Relaxed structures from a DFT study of Rh(PF3) adsorbed on Si-terminated MnP-type RhSi(011) (axes b < a < c)

They can include metastable forms and reference structures, such as a clean host or a free molecule. Learned potentials proposed many of the starting structures, and made any amorphous part.

A slab (F3PRh49Si48), relaxed in rev-vdW-DF2 with the first 48 atoms held:
101
Lattice="13.2151 0 0 -5.5688 11.9845 0 0 0 25" pbc="T T F"
Si 12.645 1.027 6
Si 5.431 1.414 6
Si 7.949 4.023 6
Si 0.735 4.41 6
Si 3.253 7.019 6
Si 9.255 7.406 6
Si -1.443 10.016 6
Si 4.559 10.403 6
Rh 10.353 0.718 6.726
Rh 1.421 2.201 6.726
Rh 5.657 3.714 6.726
Rh 9.94 5.197 6.726
Rh 0.961 6.71 6.726
Rh 5.244 8.194 6.726
Rh -3.735 9.707 6.726
Rh 0.548 11.19 6.726
Rh 3.475 0.243 6.992
Rh 7.711 1.756 6.992
Rh -1.221 3.239 6.992
Rh 3.015 4.752 6.992
Rh 7.298 6.235 6.992
Rh -1.681 7.748 6.992
Rh 2.602 9.231 6.992
Rh 6.838 10.744 6.992
Si 3.701 2.543 7.718
Si 9.702 2.93 7.718
Si -0.995 5.539 7.718
Si 5.006 5.926 7.718
Si 7.524 8.535 7.718
Si 0.31 8.922 7.718
Si 2.828 11.531 7.718
Si -4.386 11.918 7.718
Si 0.161 2.173 8.795
Si 6.162 2.559 8.795
Si 8.68 5.169 8.795
Si 1.466 5.556 8.795
Si 3.984 8.165 8.795
Si -3.23 8.552 8.795
Si -0.712 11.161 8.795
Si 5.289 11.548 8.795
Rh 6.848 0.35 9.521
Rh 11.084 1.863 9.521
Rh 2.152 3.346 9.521
Rh 6.388 4.859 9.521
Rh -2.544 6.343 9.521
Rh 1.692 7.856 9.521
Rh 5.975 9.339 9.521
Rh -3.004 10.852 9.521
Rh 4.223 1.394 9.737
Rh 8.443 2.919 9.734
Rh -0.473 4.392 9.735
Rh 3.759 5.933 9.749
Rh 8.047 7.388 9.726
Rh -0.951 8.912 9.731
Rh 3.342 10.375 9.736
Rh 7.57 11.907 9.746
Si 9.129 0.705 10.489
Si 1.935 1.08 10.49
Si 4.432 3.705 10.478
Si 10.449 4.079 10.485
Si -0.271 6.703 10.481
Si 5.777 7.075 10.498
Si 8.258 9.691 10.496
Si 1.051 10.071 10.497
Si 11.714 0.814 11.65
Si 2.292 6.787 11.65
Si 4.744 9.456 11.572
Si 5.624 0.462 11.671
Si 0.922 3.466 11.663
Si 7.015 3.794 11.665
Si 9.442 6.46 11.656
Si -2.37 9.799 11.672
Rh 6.816 10.571 12.248
Rh 3.32 0.171 12.281
Rh 7.717 1.579 12.265
Rh -1.377 3.174 12.27
Rh 3.019 4.577 12.26
Rh 7.137 6.168 12.28
Rh -1.678 7.584 12.263
Rh 2.456 9.142 12.323
Rh 0.722 1.172 12.508
Rh 5.023 2.645 12.499
Rh 9.238 4.17 12.505
Rh 0.317 5.642 12.501
Rh 4.492 7.164 12.478
Rh 8.841 8.627 12.508
Rh -0.137 10.162 12.524
Rh 4.157 11.66 12.552
Si 2.717 2.352 13.043
Si 5.241 4.957 13.042
Si 9.945 1.968 13.056
Si -1.984 5.351 13.052
Si 0.543 7.939 13.074
Si -4.157 10.931 13.057
Si 1.862 11.34 13.085
Si 6.641 8.253 13.278
Rh 4.824 9.364 14.049
P 5.587 10.624 15.637
F 10.959 0.212 15.713
F 7.137 10.624 15.962
F 5.075 10.289 17.099

A slab (F3PRh49Si48), relaxed in rev-vdW-DF2 with the first 48 atoms held:
101
Lattice="13.2151 0 0 -5.5688 11.9845 0 0 0 25" pbc="T T F"
Si 12.645 1.027 6
Si 5.431 1.414 6
Si 7.949 4.023 6
Si 0.735 4.41 6
Si 3.253 7.019 6
Si 9.255 7.406 6
Si -1.443 10.016 6
Si 4.559 10.403 6
Rh 10.353 0.718 6.726
Rh 1.421 2.201 6.726
Rh 5.657 3.714 6.726
Rh 9.94 5.197 6.726
Rh 0.961 6.71 6.726
Rh 5.244 8.194 6.726
Rh -3.735 9.707 6.726
Rh 0.548 11.19 6.726
Rh 3.475 0.243 6.992
Rh 7.711 1.756 6.992
Rh -1.221 3.239 6.992
Rh 3.015 4.752 6.992
Rh 7.298 6.235 6.992
Rh -1.681 7.748 6.992
Rh 2.602 9.231 6.992
Rh 6.838 10.744 6.992
Si 3.701 2.543 7.718
Si 9.702 2.93 7.718
Si -0.995 5.539 7.718
Si 5.006 5.926 7.718
Si 7.524 8.535 7.718
Si 0.31 8.922 7.718
Si 2.828 11.531 7.718
Si -4.386 11.918 7.718
Si 0.161 2.173 8.795
Si 6.162 2.559 8.795
Si 8.68 5.169 8.795
Si 1.466 5.556 8.795
Si 3.984 8.165 8.795
Si -3.23 8.552 8.795
Si -0.712 11.161 8.795
Si 5.289 11.548 8.795
Rh 6.848 0.35 9.521
Rh 11.084 1.863 9.521
Rh 2.152 3.346 9.521
Rh 6.388 4.859 9.521
Rh -2.544 6.343 9.521
Rh 1.692 7.856 9.521
Rh 5.975 9.339 9.521
Rh -3.004 10.852 9.521
Rh 4.234 1.4 9.701
Rh 8.439 2.919 9.736
Rh -0.469 4.392 9.729
Rh 3.743 5.907 9.742
Rh 8.049 7.396 9.739
Rh -0.952 8.912 9.735
Rh 3.353 10.384 9.731
Rh 7.563 11.909 9.732
Si 1.938 1.103 10.423
Si 9.12 0.708 10.485
Si 4.416 3.696 10.504
Si 10.448 4.082 10.477
Si -0.266 6.7 10.481
Si 5.752 7.075 10.482
Si 8.253 9.701 10.519
Si 1.057 10.069 10.478
Si 5.625 0.469 11.638
Si 11.683 0.777 11.655
Si 0.941 3.428 11.681
Si 6.997 3.785 11.668
Si 9.434 6.474 11.671
Si 2.32 6.768 11.67
Si 4.755 9.454 11.668
Si -2.411 9.784 11.685
Rh 3.333 0.139 12.106
Rh -1.384 3.163 12.241
Rh 7.71 1.58 12.271
Rh 3.003 4.55 12.303
Rh 7.135 6.16 12.264
Rh -1.678 7.573 12.262
Rh 2.446 9.151 12.252
Rh 6.846 10.557 12.289
Rh 0.69 1.116 12.381
Rh 5.001 2.624 12.518
Rh 9.233 4.166 12.494
Rh 0.322 5.626 12.495
Rh 4.541 7.153 12.502
Rh -0.155 10.154 12.497
Rh 4.139 11.628 12.509
Rh 8.854 8.654 12.551
Si 9.938 1.955 13.047
Si -1.983 5.338 13.033
Si 0.549 7.938 13.036
Si 1.834 11.327 13.042
Si 5.232 4.934 13.058
Si 6.535 8.335 13.06
Si 2.677 2.292 13.173
Si -4.153 10.978 13.221
Rh 2.489 0.496 14.663
F -0.269 1.455 15.965
P 1.209 1.011 16.328
F 1.539 2.224 17.297
F -4.745 11.929 17.438

A slab (F3PRh49Si48), relaxed in rev-vdW-DF2 with the first 48 atoms held:
101
Lattice="13.2151 0 0 -5.5688 11.9845 0 0 0 25" pbc="T T F"
Si 12.645 1.027 6
Si 5.431 1.414 6
Si 7.949 4.023 6
Si 0.735 4.41 6
Si 3.253 7.019 6
Si 9.255 7.406 6
Si -1.443 10.016 6
Si 4.559 10.403 6
Rh 10.353 0.718 6.726
Rh 1.421 2.201 6.726
Rh 5.657 3.714 6.726
Rh 9.94 5.197 6.726
Rh 0.961 6.71 6.726
Rh 5.244 8.194 6.726
Rh -3.735 9.707 6.726
Rh 0.548 11.19 6.726
Rh 3.475 0.243 6.992
Rh 7.711 1.756 6.992
Rh -1.221 3.239 6.992
Rh 3.015 4.752 6.992
Rh 7.298 6.235 6.992
Rh -1.681 7.748 6.992
Rh 2.602 9.231 6.992
Rh 6.838 10.744 6.992
Si 3.701 2.543 7.718
Si 9.702 2.93 7.718
Si -0.995 5.539 7.718
Si 5.006 5.926 7.718
Si 7.524 8.535 7.718
Si 0.31 8.922 7.718
Si 2.828 11.531 7.718
Si -4.386 11.918 7.718
Si 0.161 2.173 8.795
Si 6.162 2.559 8.795
Si 8.68 5.169 8.795
Si 1.466 5.556 8.795
Si 3.984 8.165 8.795
Si -3.23 8.552 8.795
Si -0.712 11.161 8.795
Si 5.289 11.548 8.795
Rh 6.848 0.35 9.521
Rh 11.084 1.863 9.521
Rh 2.152 3.346 9.521
Rh 6.388 4.859 9.521
Rh -2.544 6.343 9.521
Rh 1.692 7.856 9.521
Rh 5.975 9.339 9.521
Rh -3.004 10.852 9.521
Rh 4.224 1.396 9.727
Rh 8.441 2.919 9.731
Rh -0.481 4.382 9.736
Rh 3.747 5.915 9.746
Rh 8.046 7.386 9.736
Rh -0.949 8.911 9.734
Rh 3.35 10.384 9.735
Rh 7.583 11.925 9.749
Si 9.121 0.711 10.481
Si 1.955 1.082 10.499
Si 4.434 3.699 10.496
Si 10.443 4.079 10.497
Si -0.262 6.696 10.49
Si 5.758 7.073 10.49
Si 8.256 9.697 10.478
Si 1.058 10.071 10.485
Si 11.684 0.794 11.649
Si 0.92 3.463 11.571
Si 5.618 0.467 11.656
Si 7.023 3.805 11.672
Si 9.448 6.455 11.67
Si 2.32 6.806 11.65
Si 4.745 9.458 11.662
Si -2.376 9.787 11.665
Rh 2.992 4.578 12.244
Rh 3.313 0.177 12.283
Rh 7.714 1.591 12.263
Rh -1.369 3.149 12.322
Rh 7.143 6.163 12.279
Rh -1.674 7.571 12.265
Rh 2.446 9.165 12.27
Rh 6.842 10.569 12.26
Rh 0.668 1.172 12.478
Rh 5.017 2.635 12.508
Rh 9.255 4.17 12.524
Rh 4.544 7.164 12.507
Rh 8.846 8.637 12.5
Rh -0.154 10.161 12.505
Rh 4.14 11.633 12.501
Rh 0.336 5.667 12.556
Si 6.541 8.343 13.043
Si -4.151 10.95 13.042
Si 9.935 1.947 13.073
Si 5.235 4.939 13.053
Si -1.961 5.348 13.084
Si 0.553 7.96 13.059
Si 1.839 11.343 13.051
Si 2.818 2.264 13.281
Rh 0.993 3.367 14.05
P 1.722 4.629 15.651
F 1.358 6.165 15.817
F 3.28 4.788 15.886
F 1.339 4.176 17.121

A slab (F3PRh49Si48), relaxed in rev-vdW-DF2 with the first 48 atoms held:
101
Lattice="13.2151 0 0 -5.5688 11.9845 0 0 0 25" pbc="T T F"
Si 12.645 1.027 6
Si 5.431 1.414 6
Si 7.949 4.023 6
Si 0.735 4.41 6
Si 3.253 7.019 6
Si 9.255 7.406 6
Si -1.443 10.016 6
Si 4.559 10.403 6
Rh 10.353 0.718 6.726
Rh 1.421 2.201 6.726
Rh 5.657 3.714 6.726
Rh 9.94 5.197 6.726
Rh 0.961 6.71 6.726
Rh 5.244 8.194 6.726
Rh -3.735 9.707 6.726
Rh 0.548 11.19 6.726
Rh 3.475 0.243 6.992
Rh 7.711 1.756 6.992
Rh -1.221 3.239 6.992
Rh 3.015 4.752 6.992
Rh 7.298 6.235 6.992
Rh -1.681 7.748 6.992
Rh 2.602 9.231 6.992
Rh 6.838 10.744 6.992
Si 3.701 2.543 7.718
Si 9.702 2.93 7.718
Si -0.995 5.539 7.718
Si 5.006 5.926 7.718
Si 7.524 8.535 7.718
Si 0.31 8.922 7.718
Si 2.828 11.531 7.718
Si -4.386 11.918 7.718
Si 0.161 2.173 8.795
Si 6.162 2.559 8.795
Si 8.68 5.169 8.795
Si 1.466 5.556 8.795
Si 3.984 8.165 8.795
Si -3.23 8.552 8.795
Si -0.712 11.161 8.795
Si 5.289 11.548 8.795
Rh 6.848 0.35 9.521
Rh 11.084 1.863 9.521
Rh 2.152 3.346 9.521
Rh 6.388 4.859 9.521
Rh -2.544 6.343 9.521
Rh 1.692 7.856 9.521
Rh 5.975 9.339 9.521
Rh -3.004 10.852 9.521
Rh 4.215 1.387 9.736
Rh 8.443 2.919 9.743
Rh -0.473 4.39 9.736
Rh 3.747 5.915 9.734
Rh 8.046 7.388 9.736
Rh -0.936 8.929 9.749
Rh 3.351 10.384 9.728
Rh 7.568 11.907 9.73
Si 9.133 0.703 10.493
Si 1.922 1.085 10.494
Si 4.436 3.699 10.496
Si 10.455 4.076 10.488
Si -0.262 6.701 10.478
Si 5.752 7.074 10.486
Si 8.248 9.699 10.481
Si 1.082 10.07 10.503
Si 5.614 0.47 11.569
Si 7.014 3.809 11.649
Si -2.405 9.78 11.646
Si 11.719 0.809 11.67
Si 0.929 3.461 11.67
Si 9.441 6.462 11.663
Si 2.321 6.794 11.666
Si 4.743 9.454 11.658
Rh 7.694 1.58 12.235
Rh 3.321 0.151 12.313
Rh -1.375 3.169 12.279
Rh 3.024 4.575 12.266
Rh 7.142 6.168 12.271
Rh -1.676 7.574 12.26
Rh 2.438 9.172 12.29
Rh 6.841 10.579 12.262
Rh 0.734 1.175 12.522
Rh 9.24 4.168 12.503
Rh 0.329 5.643 12.501
Rh 4.542 7.164 12.507
Rh 8.837 8.637 12.501
Rh -0.208 10.164 12.482
Rh 4.148 11.623 12.507
Rh 5.033 2.671 12.576
Si -1.978 5.348 13.042
Si 0.545 7.955 13.043
Si 9.935 1.943 13.052
Si 2.731 2.353 13.084
Si 5.252 4.963 13.072
Si 6.535 8.346 13.051
Si -4.155 10.935 13.074
Si 1.949 11.267 13.29
Rh 5.667 0.366 14.036
F 7.501 2.667 15.526
P 6.219 1.745 15.617
F 5.217 2.852 16.154
F 6.546 1.086 17.022

A slab (F3PRh49Si48), relaxed in rev-vdW-DF2 with the first 48 atoms held:
101
Lattice="13.2151 0 0 -5.5688 11.9845 0 0 0 25" pbc="T T F"
Si 12.645 1.027 6
Si 5.431 1.414 6
Si 7.949 4.023 6
Si 0.735 4.41 6
Si 3.253 7.019 6
Si 9.255 7.406 6
Si -1.443 10.016 6
Si 4.559 10.403 6
Rh 10.353 0.718 6.726
Rh 1.421 2.201 6.726
Rh 5.657 3.714 6.726
Rh 9.94 5.197 6.726
Rh 0.961 6.71 6.726
Rh 5.244 8.194 6.726
Rh -3.735 9.707 6.726
Rh 0.548 11.19 6.726
Rh 3.475 0.243 6.992
Rh 7.711 1.756 6.992
Rh -1.221 3.239 6.992
Rh 3.015 4.752 6.992
Rh 7.298 6.235 6.992
Rh -1.681 7.748 6.992
Rh 2.602 9.231 6.992
Rh 6.838 10.744 6.992
Si 3.701 2.543 7.718
Si 9.702 2.93 7.718
Si -0.995 5.539 7.718
Si 5.006 5.926 7.718
Si 7.524 8.535 7.718
Si 0.31 8.922 7.718
Si 2.828 11.531 7.718
Si -4.386 11.918 7.718
Si 0.161 2.173 8.795
Si 6.162 2.559 8.795
Si 8.68 5.169 8.795
Si 1.466 5.556 8.795
Si 3.984 8.165 8.795
Si -3.23 8.552 8.795
Si -0.712 11.161 8.795
Si 5.289 11.548 8.795
Rh 6.848 0.35 9.521
Rh 11.084 1.863 9.521
Rh 2.152 3.346 9.521
Rh 6.388 4.859 9.521
Rh -2.544 6.343 9.521
Rh 1.692 7.856 9.521
Rh 5.975 9.339 9.521
Rh -3.004 10.852 9.521
Rh 4.234 1.4 9.7
Rh 8.439 2.919 9.736
Rh -0.469 4.392 9.729
Rh 3.743 5.907 9.742
Rh 8.049 7.396 9.739
Rh -0.952 8.912 9.735
Rh 3.353 10.384 9.731
Rh 7.563 11.909 9.732
Si 1.938 1.103 10.423
Si 9.12 0.708 10.485
Si 4.416 3.696 10.504
Si 10.448 4.082 10.477
Si -0.265 6.7 10.481
Si 5.752 7.075 10.482
Si 8.253 9.701 10.519
Si 1.057 10.068 10.478
Si 5.626 0.469 11.638
Si 11.684 0.777 11.655
Si 0.942 3.428 11.681
Si 6.997 3.785 11.668
Si 9.434 6.474 11.671
Si 2.32 6.768 11.67
Si 4.755 9.454 11.668
Si -2.411 9.784 11.685
Rh 3.333 0.139 12.105
Rh -1.384 3.163 12.241
Rh 7.71 1.58 12.272
Rh 3.004 4.55 12.303
Rh 7.135 6.16 12.264
Rh -1.678 7.572 12.262
Rh 2.446 9.151 12.252
Rh 6.846 10.557 12.29
Rh 0.69 1.116 12.382
Rh 5.001 2.624 12.518
Rh 9.233 4.166 12.494
Rh 0.322 5.626 12.495
Rh 4.541 7.153 12.502
Rh -0.155 10.154 12.497
Rh 4.139 11.628 12.509
Rh 8.854 8.654 12.551
Si 9.938 1.955 13.047
Si -1.983 5.338 13.033
Si 0.549 7.938 13.036
Si 1.834 11.327 13.042
Si 5.232 4.934 13.058
Si 6.536 8.335 13.06
Si 2.678 2.291 13.174
Si -4.152 10.978 13.221
Rh 2.495 0.494 14.662
F -0.253 1.466 15.979
P 1.223 1.007 16.334
F 1.565 2.208 17.313
F -4.736 11.918 17.435
